Relaxed point defects in BaLa3Se4 (P63/mmc)

Each is one defect in a periodic cell, named by the atoms that it adds and removes. Nearby atoms may have rearranged, and its site needn't be the most stable one. Unless it was free, the lattice is the bulk crystal's, which may come from another functional.

One Ba vacancy (Ba7La24Se32), relaxed in r2SCAN+rVV10:
63
Lattice="-8.6897 0 0 4.3448 -7.5255 0 0 0 29.0676" pbc="T T T"
Se -4.345 -5.017 1.735
Se 0 -5.032 1.741
Se -6.504 -1.247 1.741
Se -2.185 -1.247 1.741
La 0 -2.508 3.425
La -2.193 -6.26 3.462
La 2.193 -6.26 3.462
La -4.345 -2.532 3.462
Se -2.149 -3.749 5.166
Se 2.149 -3.749 5.166
Se -4.345 0 5.205
Se 0 -0.027 5.166
Ba 0 -4.998 7.267
Ba -6.534 -1.264 7.267
Ba -2.156 -1.264 7.267
Se -4.345 0 9.329
Se -2.149 -3.749 9.367
Se 2.149 -3.749 9.367
Se 0 -0.027 9.367
La -2.193 -6.26 11.072
La 2.193 -6.26 11.072
La -4.345 -2.532 11.072
La 0 -2.508 11.109
Se -4.345 -5.017 12.799
Se 0 -5.032 12.793
Se -6.504 -1.247 12.793
Se -2.185 -1.247 12.793
La -2.172 -3.763 14.538
La 2.172 -3.763 14.538
La 0 0 14.538
La -4.345 0 14.555
Se -2.175 -6.27 16.275
Se 2.175 -6.27 16.275
Se -4.345 -2.512 16.275
Se 0 -2.508 16.275
La -4.345 -5.017 17.976
La 0 -5.02 17.974
La -6.515 -1.253 17.974
La -2.175 -1.253 17.974
Se -2.171 -3.762 19.735
Se 2.171 -3.762 19.735
Se -4.345 0 19.737
Se 0 -0.002 19.735
Ba -2.173 -6.271 21.801
Ba 2.173 -6.271 21.801
Ba -4.345 -2.509 21.801
Ba 0 -2.508 21.801
Se -2.171 -3.762 23.866
Se 2.171 -3.762 23.866
Se -4.345 0 23.864
Se 0 -0.002 23.866
La -4.345 -5.017 25.625
La 0 -5.02 25.627
La -6.515 -1.253 25.627
La -2.175 -1.253 25.627
Se -2.175 -6.27 27.326
Se 2.175 -6.27 27.326
Se -4.345 -2.512 27.326
Se 0 -2.508 27.327
La -4.345 0 29.046
La -2.172 -3.763 29.064
La 2.172 -3.763 29.064
La 0 0 29.064

One Se vacancy (Ba8La24Se31), relaxed in r2SCAN+rVV10:
63
Lattice="-8.6897 0 0 4.3448 -7.5255 0 0 0 29.0676" pbc="T T T"
La 0 -7.515 0.019
La -2.163 -3.768 0.019
La 2.163 -3.768 0.019
La 0 0 0.022
Se -4.345 -5.016 1.749
Se -6.516 -1.255 1.749
Se -2.173 -1.255 1.749
Se 0 -5.017 1.774
La -2.16 -6.264 3.447
La 2.16 -6.264 3.447
La 0 -2.523 3.447
La -4.345 -2.508 3.454
Se -6.515 -3.761 5.203
Se -2.175 -3.761 5.203
Se -4.345 -0.003 5.203
Ba -4.345 -5.023 7.258
Ba 0 -5.017 7.253
Ba -6.523 -1.251 7.258
Ba -2.167 -1.251 7.258
Se -6.516 -3.762 9.315
Se -2.173 -3.762 9.315
Se -4.345 -0.001 9.315
Se 0 0 9.301
La -2.172 -6.271 11.071
La 2.172 -6.271 11.071
La -4.345 -2.508 11.071
La 0 -2.509 11.071
Se -4.345 -5.016 12.783
Se 0 -5.017 12.787
Se -6.516 -1.255 12.783
Se -2.173 -1.255 12.783
La -6.516 -3.762 14.525
La -2.173 -3.762 14.525
La -4.345 -0.001 14.525
La 0 0 14.524
Se -2.173 -6.271 16.263
Se 2.173 -6.271 16.263
Se -4.345 -2.508 16.262
Se 0 -2.508 16.263
La -4.345 -5.016 17.972
La 0 -5.017 17.97
La -6.516 -1.255 17.972
La -2.174 -1.255 17.972
Se -2.172 -3.763 19.733
Se 2.172 -3.763 19.733
Se -4.345 0 19.733
Se 0 0 19.731
Ba -2.173 -6.272 21.805
Ba 2.173 -6.272 21.805
Ba -4.345 -2.508 21.803
Ba 0 -2.508 21.805
Se -6.517 -3.762 23.87
Se -2.173 -3.762 23.87
Se -4.345 -0.001 23.87
Se 0 0 23.871
La -4.345 -5.02 25.626
La 0 -5.017 25.632
La -6.52 -1.253 25.626
La -2.17 -1.253 25.626
Se -2.174 -6.272 27.338
Se 2.174 -6.272 27.338
Se 0 -2.507 27.338
Se -4.345 -2.508 27.352
